Relaxed surfaces of Mn3As2BaCo8Ge3 (P4/nmm)

Miller indices refer to the conventional cell with roughly a = 4.0 Å, c = 30.0 Å. A slab's termination, or an adsorbate's site, needn't be the most stable one. Unless it was free, the lattice is the bulk crystal's, which may come from another functional.

A (001) slab with Co16Ge6Mn2 beyond the crystal's formula (As12Ba6Co64Ge24Mn20, net moment 131.6 μB), relaxed in r2SCAN:
126
Lattice="5.7139 0 0 0 5.7139 0 0 0 68.9729" pbc="T T F"
Ba 1.428 0 8.348
As 4.285 0 9.757
As 1.428 2.857 9.757
Co 2.897 1.468 10.994
Co 5.674 1.468 10.994
Co 2.897 4.245 10.994
Co 5.674 4.245 10.994
Ge 1.428 0 12.335
Mn 4.285 0 12.436
Mn 1.428 2.857 12.436
Ge 4.285 2.857 12.407
Co 0.008 1.42 13.864
Co 2.849 1.42 13.865
Co 0.008 4.294 13.865
Co 2.849 4.294 13.864
Co 1.428 0 15.238
Ge 4.285 0 15.236
Ge 1.428 2.857 15.236
Co 4.285 2.857 15.227
Co 2.858 1.429 16.603
Co 5.713 1.429 16.603
Co 2.858 4.284 16.603
Co 5.713 4.284 16.603
Mn 4.285 0 18.05
Mn 1.428 2.857 18.05
Ge 1.428 0 18.078
Ge 4.285 2.857 18.078
Co 0 1.429 19.474
Co 2.857 1.429 19.474
Co 0 4.285 19.474
Co 2.857 4.285 19.474
Mn 1.428 0 20.897
Ge 4.285 0 20.87
Ge 1.428 2.857 20.87
Mn 4.285 2.857 20.897
Co 0 1.428 22.344
Co 2.857 1.428 22.344
Co 0 4.285 22.344
Co 2.857 4.285 22.344
Ge 1.428 0 23.709
Co 4.285 0 23.719
Co 1.428 2.857 23.719
Ge 4.285 2.857 23.709
Co 0 1.428 25.081
Co 2.857 1.428 25.08
Co 0 4.285 25.08
Co 2.857 4.285 25.081
Mn 1.428 0 26.503
Mn 4.285 2.857 26.503
Ge 4.285 0 26.593
Ge 1.428 2.857 26.593
Co 0 1.429 27.941
Co 2.857 1.429 27.941
Co 0 4.285 27.941
Co 2.857 4.285 27.941
As 1.428 0 29.151
As 4.285 2.857 29.151
Ba 4.285 0 31.047
Ba 1.428 2.857 31.046
As 1.428 0 32.97
As 4.285 2.857 32.97
Mn 0 1.428 34.486
Mn 2.857 1.428 34.486
Mn 0 4.285 34.486
Mn 2.857 4.285 34.486
As 4.285 0 36.003
As 1.428 2.857 36.003
Ba 1.428 0 37.927
Ba 4.285 2.857 37.926
As 4.285 0 39.822
As 1.428 2.857 39.822
Co 0 1.428 41.032
Co 2.857 1.428 41.032
Co 0 4.285 41.032
Co 2.857 4.285 41.032
Ge 1.428 0 42.38
Ge 4.285 2.857 42.38
Mn 4.285 0 42.47
Mn 1.428 2.857 42.47
Co 0 1.428 43.892
Co 2.857 1.428 43.892
Co 0 4.285 43.892
Co 2.857 4.285 43.892
Co 1.428 0 45.254
Ge 4.285 0 45.264
Ge 1.428 2.857 45.264
Co 4.285 2.857 45.254
Co 0 1.428 46.629
Co 2.857 1.428 46.629
Co 0 4.285 46.629
Co 2.857 4.285 46.629
Ge 1.428 0 48.103
Mn 4.285 0 48.076
Mn 1.428 2.857 48.076
Ge 4.285 2.857 48.103
Co 0 1.428 49.499
Co 2.857 1.428 49.499
Co 0 4.285 49.499
Co 2.857 4.285 49.499
Mn 1.428 0 50.923
Ge 4.285 0 50.895
Ge 1.428 2.857 50.894
Mn 4.285 2.857 50.923
Co 2.858 1.427 52.37
Co 5.713 1.427 52.37
Co 2.858 4.286 52.37
Co 5.713 4.286 52.37
Ge 1.428 0 53.736
Co 4.285 0 53.746
Co 1.428 2.857 53.735
Ge 4.285 2.857 53.736
Co 0.008 1.437 55.109
Co 2.849 1.437 55.108
Co 0.008 4.277 55.108
Co 2.849 4.277 55.109
Mn 1.428 0 56.537
Mn 4.285 2.857 56.537
Ge 4.285 0 56.566
Ge 1.428 2.857 56.637
Co 2.897 1.389 57.979
Co 5.674 1.389 57.979
Co 2.897 4.325 57.979
Co 5.674 4.325 57.979
As 1.428 0 59.216
As 4.285 2.857 59.216
Ba 1.428 2.857 60.625

A (001) slab with Co14Ge6Mn2 beyond the crystal's formula (As12Ba6Co62Ge24Mn20, net moment 130 μB), relaxed in r2SCAN:
124
Lattice="5.7139 0 0 0 5.7139 0 0 0 68.9729" pbc="T T F"
Ba 1.484 5.659 8.404
As 4.323 0.014 9.804
As 1.415 2.819 9.804
Co 2.89 1.437 10.981
Co 5.685 1.457 11.02
Co 5.706 4.252 10.98
Ge 4.232 2.912 12.303
Ge 1.447 5.696 12.324
Mn 1.497 2.922 12.368
Mn 4.221 5.646 12.371
Co 2.859 1.434 13.829
Co 5.707 1.436 13.804
Co 5.712 4.283 13.83
Co 2.859 4.282 13.892
Co 1.421 0.012 15.207
Ge 4.294 0.01 15.206
Ge 1.419 2.848 15.206
Co 4.299 2.845 15.191
Co 2.865 1.44 16.58
Co 5.707 1.437 16.586
Co 2.864 4.276 16.579
Co 5.705 4.276 16.579
Mn 4.285 0 18.04
Mn 1.428 2.858 18.043
Ge 1.429 0 18.052
Ge 4.284 2.859 18.079
Co 0.001 1.427 19.464
Co 2.855 1.427 19.462
Co 0.001 4.287 19.463
Co 2.855 4.288 19.462
Mn 1.428 0 20.887
Ge 4.285 0.001 20.862
Ge 1.428 2.857 20.862
Mn 4.285 2.857 20.888
Co 0 1.429 22.336
Co 2.856 1.429 22.336
Co 0 4.286 22.336
Co 2.856 4.286 22.336
Ge 1.428 0.001 23.702
Co 4.285 0 23.712
Co 1.428 2.857 23.712
Ge 4.285 2.857 23.701
Co 0 1.429 25.073
Co 2.857 1.429 25.073
Co 0 4.286 25.073
Co 2.857 4.286 25.074
Mn 1.428 0.001 26.496
Mn 4.285 2.858 26.496
Ge 4.285 0.001 26.586
Ge 1.428 2.857 26.586
Co 2.857 1.429 27.935
Co 5.713 1.429 27.935
Co 0 4.286 27.935
Co 2.856 4.286 27.935
As 1.428 0.001 29.146
As 4.285 2.858 29.146
Ba 4.285 0 31.043
Ba 1.428 2.857 31.043
As 4.287 2.855 32.969
As 1.43 5.712 32.969
Mn 0.002 1.427 34.486
Mn 2.858 1.428 34.486
Mn 0.001 4.285 34.486
Mn 2.859 4.284 34.486
As 4.286 0 36.004
As 1.429 2.857 36.004
Ba 1.428 0 37.929
Ba 4.285 2.857 37.929
As 4.285 0 39.828
As 1.428 2.857 39.828
Co 0 1.428 41.039
Co 2.857 1.428 41.039
Co 0 4.285 41.038
Co 2.857 4.285 41.039
Ge 1.429 0 42.387
Ge 4.285 2.857 42.387
Mn 4.286 0 42.477
Mn 1.429 2.857 42.477
Co 0.001 1.427 43.9
Co 2.857 1.428 43.901
Co 0 4.285 43.9
Co 2.858 4.284 43.9
Ge 4.286 -0.001 45.272
Ge 1.429 2.856 45.272
Co 4.286 2.856 45.262
Co 1.429 5.713 45.262
Co 0.001 1.428 46.637
Co 2.857 1.428 46.638
Co 0.001 4.284 46.638
Co 2.857 4.284 46.637
Mn 1.429 2.856 48.086
Ge 4.286 2.856 48.112
Ge 1.429 5.713 48.112
Mn 4.286 5.713 48.085
Co 0.002 1.429 49.511
Co 2.856 1.429 49.51
Co 0.002 4.283 49.512
Co 2.856 4.283 49.511
Ge 1.428 2.857 50.922
Mn 4.286 2.856 50.93
Mn 1.428 5.713 50.933
Ge 4.288 5.712 50.895
Co 2.866 1.421 52.387
Co 5.705 1.419 52.395
Co 2.868 4.293 52.394
Co 5.704 4.292 52.394
Ge 1.438 0.008 53.767
Co 4.274 0.013 53.782
Co 1.441 2.848 53.766
Ge 4.276 2.847 53.767
Co 5.712 1.426 55.143
Co 2.862 4.286 55.144
Co 5.71 4.287 55.081
Co 2.865 1.421 55.169
Ge 1.411 2.875 56.649
Mn 4.35 2.925 56.605
Mn 1.36 5.65 56.602
Ge 4.34 5.66 56.67
Co 2.886 1.399 57.954
Co 5.681 1.42 57.993
Co 2.865 4.318 57.992
As 1.441 0.037 59.169
As 4.248 2.844 59.169
Ba 1.373 2.911 60.569

A (001) slab with BaCo8Ge3Mn beyond the crystal's formula (As6Ba4Co32Ge12Mn10, net moment 64.7 μB), relaxed in r2SCAN:
64
Lattice="4.0403 0 0 0 4.0403 0 0 0 68.9729" pbc="T T F"
Ba 1.01 1.01 8.242
As 3.03 3.03 9.701
Co 3.03 1.01 10.951
Co 1.01 3.03 10.951
Ge 1.01 1.01 12.292
Mn 3.03 3.03 12.373
Co 3.03 1.01 13.799
Co 1.01 3.03 13.799
Co 1.01 1.01 15.176
Ge 3.03 3.03 15.181
Co 3.03 1.01 16.555
Co 1.01 3.03 16.555
Ge 1.01 1.01 18.031
Mn 3.03 3.03 18.014
Co 3.03 1.01 19.435
Co 1.01 3.03 19.435
Ge 3.03 3.03 20.839
Mn 1.01 1.01 20.853
Co 3.03 1.01 22.313
Co 1.01 3.03 22.313
Ge 1.01 1.01 23.686
Co 3.03 3.03 23.696
Co 3.03 1.01 25.069
Co 1.01 3.03 25.068
Mn 1.01 1.01 26.502
Ge 3.03 3.03 26.582
Co 3.03 1.01 27.938
Co 1.01 3.03 27.94
As 1.01 1.01 29.149
Ba 3.03 3.03 31.046
As 1.01 1.01 32.969
Mn 3.03 1.01 34.486
Mn 1.01 3.03 34.486
As 3.03 3.03 36.003
Ba 1.01 1.01 37.927
As 3.03 3.03 39.824
Co 3.03 1.01 41.034
Co 1.01 3.03 41.033
Ge 1.01 1.01 42.391
Mn 3.03 3.03 42.471
Co 3.03 1.01 43.904
Co 1.01 3.03 43.904
Co 1.01 1.01 45.277
Ge 3.03 3.03 45.287
Co 3.03 1.01 46.66
Co 1.01 3.03 46.66
Ge 1.01 1.01 48.134
Mn 3.03 3.03 48.119
Co 3.03 1.01 49.537
Co 1.01 3.03 49.538
Ge 3.03 3.03 50.942
Mn 1.01 1.01 50.958
Co 3.03 1.01 52.418
Co 1.01 3.03 52.418
Ge 1.01 1.01 53.792
Co 3.03 3.03 53.797
Co 3.03 1.01 55.174
Co 1.01 3.03 55.174
Mn 1.01 1.01 56.599
Ge 3.03 3.03 56.681
Co 3.03 1.01 58.022
Co 1.01 3.03 58.022
As 1.01 1.01 59.272
Ba 3.03 3.03 60.731

A (001) slab with As2Ba2Co16Ge6Mn2 beyond the crystal's formula (As14Ba8Co64Ge24Mn20, net moment 126.7 μB), relaxed in r2SCAN:
130
Lattice="5.7139 0 0 0 5.7139 0 0 0 72.8258" pbc="T T F"
As 4.285 0 8.819
Ba 1.428 0 10.011
Ba 4.285 2.857 10.012
As 4.285 0 11.671
As 1.428 2.857 11.697
Co 2.871 1.414 12.937
Co 5.7 1.414 12.937
Co 2.871 4.3 12.937
Co 5.7 4.3 12.937
Ge 1.428 0 14.276
Mn 1.428 2.857 14.345
Ge 4.285 2.857 14.276
Mn 4.285 0 14.371
Co 0.002 1.43 15.769
Co 2.855 1.43 15.77
Co 0.002 4.284 15.77
Co 2.855 4.284 15.769
Co 1.428 0 17.141
Co 4.285 2.857 17.141
Ge 4.285 0 17.152
Ge 1.428 2.857 17.156
Co 2.86 1.425 18.524
Co 5.711 1.425 18.524
Co 2.86 4.288 18.524
Co 5.711 4.288 18.524
Ge 1.428 0 19.98
Mn 4.285 0 19.974
Mn 1.428 2.857 19.968
Ge 4.285 2.857 19.981
Co 0 1.428 21.39
Co 2.857 1.428 21.39
Co 0 4.285 21.39
Co 2.857 4.285 21.39
Mn 1.428 0 22.805
Ge 4.285 0 22.796
Ge 1.428 2.857 22.786
Mn 4.285 2.857 22.808
Co 0.001 1.428 24.255
Co 2.856 1.428 24.255
Co 0.001 4.286 24.255
Co 2.856 4.286 24.255
Ge 1.428 0 25.624
Co 4.285 0 25.636
Co 1.428 2.857 25.635
Ge 4.285 2.857 25.624
Co 0.001 1.427 27.001
Co 2.856 1.427 27
Co 0.001 4.286 27
Co 2.856 4.286 27.001
Mn 1.428 0 28.425
Mn 4.285 2.857 28.422
Ge 4.285 0 28.499
Ge 1.428 2.857 28.511
Co 2.858 1.428 29.861
Co 5.713 1.428 29.861
Co 2.858 4.286 29.861
Co 5.713 4.286 29.861
As 1.428 0 31.071
As 4.285 2.857 31.071
Ba 4.285 0 32.971
Ba 1.428 2.857 32.968
As 1.428 0 34.895
As 4.285 2.857 34.895
Mn 0 1.428 36.413
Mn 2.857 1.428 36.413
Mn 0 4.285 36.413
Mn 2.857 4.285 36.413
As 4.285 0 37.931
As 1.428 2.857 37.93
Ba 1.428 0 39.858
Ba 4.285 2.857 39.855
As 4.285 0 41.755
As 1.428 2.857 41.754
Co 2.858 1.429 42.965
Co 5.713 1.429 42.965
Co 2.858 4.285 42.965
Co 5.713 4.285 42.965
Ge 1.428 0 44.315
Ge 4.285 2.857 44.327
Mn 4.285 0 44.404
Mn 1.428 2.857 44.401
Co 0.001 1.429 45.825
Co 2.856 1.429 45.826
Co 0.001 4.284 45.826
Co 2.856 4.284 45.825
Co 1.428 0 47.191
Ge 4.285 0 47.202
Ge 1.428 2.857 47.202
Co 4.285 2.857 47.19
Co 0.001 1.429 48.571
Co 2.856 1.429 48.571
Co 0.001 4.285 48.571
Co 2.856 4.285 48.571
Ge 1.428 0 50.039
Mn 4.285 0 50.017
Mn 1.428 2.857 50.021
Ge 4.285 2.857 50.03
Co 0 1.429 51.436
Co 2.857 1.429 51.436
Co 0 4.285 51.436
Co 2.857 4.285 51.436
Ge 4.285 0 52.845
Ge 1.428 2.857 52.845
Mn 1.428 0 52.858
Mn 4.285 2.857 52.852
Co 2.86 1.432 54.302
Co 5.711 1.432 54.302
Co 2.86 4.282 54.302
Co 5.711 4.282 54.302
Ge 1.428 0 55.67
Co 4.285 0 55.685
Co 1.428 2.857 55.685
Ge 4.285 2.857 55.674
Co 0.002 1.427 57.056
Co 2.855 1.427 57.056
Co 0.002 4.287 57.056
Co 2.855 4.287 57.056
Mn 1.428 0 58.481
Mn 4.285 2.857 58.455
Ge 4.285 0 58.55
Ge 1.428 2.857 58.55
Co 2.871 1.443 59.889
Co 5.7 1.443 59.889
Co 2.871 4.271 59.889
Co 5.7 4.271 59.889
As 1.428 0 61.129
As 4.285 2.857 61.155
Ba 4.285 0 62.814
Ba 1.428 2.857 62.815
As 4.285 2.857 64.006

A (001) slab with As2Co16Ge6Mn4 beyond the crystal's formula (As6Ba2Co32Ge12Mn10, net moment 66.3 μB), relaxed in r2SCAN:
62
Lattice="4.0403 0 0 0 4.0403 0 0 0 65.1784" pbc="T T F"
As 3.03 3.03 7.897
Co 3.03 1.01 9.072
Co 1.01 3.03 9.072
Ge 1.01 1.01 10.43
Mn 3.03 3.03 10.533
Co 3.03 1.01 11.955
Co 1.01 3.03 11.955
Co 1.01 1.01 13.316
Ge 3.03 3.03 13.328
Co 3.03 1.01 14.693
Co 1.01 3.03 14.692
Mn 3.03 3.03 16.144
Ge 1.01 1.01 16.168
Co 3.03 1.01 17.565
Co 1.01 3.03 17.565
Mn 1.01 1.01 18.989
Ge 3.03 3.03 18.964
Co 3.03 1.01 20.441
Co 1.01 3.03 20.441
Ge 1.01 1.01 21.803
Co 3.03 3.03 21.815
Co 3.03 1.01 23.179
Co 1.01 3.03 23.179
Mn 1.01 1.01 24.601
Ge 3.03 3.03 24.691
Co 3.03 1.01 26.041
Co 1.01 3.03 26.042
As 1.01 1.01 27.251
Ba 3.03 3.03 29.148
As 1.01 1.01 31.072
Mn 3.03 1.01 32.589
Mn 1.01 3.03 32.589
As 3.03 3.03 34.106
Ba 1.01 1.01 36.03
As 3.03 3.03 37.927
Co 3.03 1.01 39.138
Co 1.01 3.03 39.137
Ge 1.01 1.01 40.487
Mn 3.03 3.03 40.578
Co 3.03 1.01 42
Co 1.01 3.03 42
Co 1.01 1.01 43.363
Ge 3.03 3.03 43.375
Co 3.03 1.01 44.738
Co 1.01 3.03 44.738
Ge 1.01 1.01 46.214
Mn 3.03 3.03 46.189
Co 3.03 1.01 47.614
Co 1.01 3.03 47.614
Mn 1.01 1.01 49.035
Ge 3.03 3.03 49.01
Co 3.03 1.01 50.486
Co 1.01 3.03 50.486
Ge 1.01 1.01 51.851
Co 3.03 3.03 51.862
Co 3.03 1.01 53.223
Co 1.01 3.03 53.223
Mn 1.01 1.01 54.646
Ge 3.03 3.03 54.749
Co 3.03 1.01 56.106
Co 1.01 3.03 56.106
As 1.01 1.01 57.281
